Relaxed point defects in Al2GeO5 (Pnnm)

Each is one defect in a periodic cell, named by the atoms that it adds and removes. Nearby atoms may have rearranged, and its site needn't be the most stable one. Unless it was free, the lattice is the bulk crystal's, which may come from another functional.

One interstitial Mn atom (Al16Ge8MnO40, net moment 5 μB), relaxed in r2SCAN with the lattice free:
65
Lattice="-7.9654 0.0358 5.6397 0.0179 -7.9668 -5.6669 0.0459 -7.9561 5.652" pbc="T T T"
Al 0.014 -7.978 -4.196
O -0.521 -9.056 -2.761
Al -2.907 -6.856 -2.791
Ge -2.004 -9.994 -2.724
O -3.191 -8.733 -2.604
O -1.741 -6.889 -1.391
O -2.098 -11.029 -1.343
O -4.512 -10.857 -0.002
O -0.491 -9.032 0.019
O -0.591 -1.057 0.038
Ge -1.925 -13.898 0.07
Al -1.011 -10.769 0.053
Ge -1.868 -6.022 0.111
O -3.447 -5.175 0.064
Al -1.042 -2.866 0.086
O -0.744 -12.641 0.283
O -0.753 -4.728 0.327
Mn -5.188 -6.796 0.372
O -5.821 -4.935 1.337
O -1.752 -14.969 1.444
O -6.248 -9.031 1.45
Al -3.914 -11.854 1.471
O -2.209 -10.758 1.464
O -1.707 -7.074 1.501
Al -4.054 -4.028 1.523
O -2.237 -2.928 1.461
O -4.359 -7.466 1.93
Ge -5.84 -13.894 2.765
O -3.36 -13.016 2.84
Al -4.919 -8.96 2.782
O -7.299 -6.88 2.803
Al -2.915 -6.881 2.846
Al -4.991 -1.102 2.836
O -4.451 -10.758 2.857
O -0.524 -9.027 2.916
O -3.421 -5.137 2.879
Ge -7.041 -5.001 2.865
O -4.612 -2.904 2.873
Ge -2.058 -9.897 2.997
O -3.18 -8.655 3.518
Al -3.853 -11.918 4.235
O -6.01 -8.77 4.23
Al -4.148 -4.122 4.228
O -5.651 -13.056 4.305
O -2.097 -11.063 4.317
Al -7.817 -7.884 4.266
Al -0.029 -7.882 4.315
O -1.64 -6.782 4.25
O -5.784 -5.028 4.281
O -6.014 -0.81 4.319
O -7.16 -11.08 5.326
O -7.226 -3.16 5.457
Al -6.953 -12.857 5.6
Ge -5.922 -9.877 5.585
Ge -6.011 -1.963 5.645
O -7.255 -14.738 5.658
O -4.479 -10.885 5.664
O -7.361 -6.795 5.705
O -3.45 -5.059 5.733
Al -6.907 -5.023 5.698
O -6.133 -9.014 7.093
Al -7.925 -7.939 7.059
O -5.806 -4.797 7.119
O -4.674 -7.173 8.277
O -7.335 -6.857 8.492
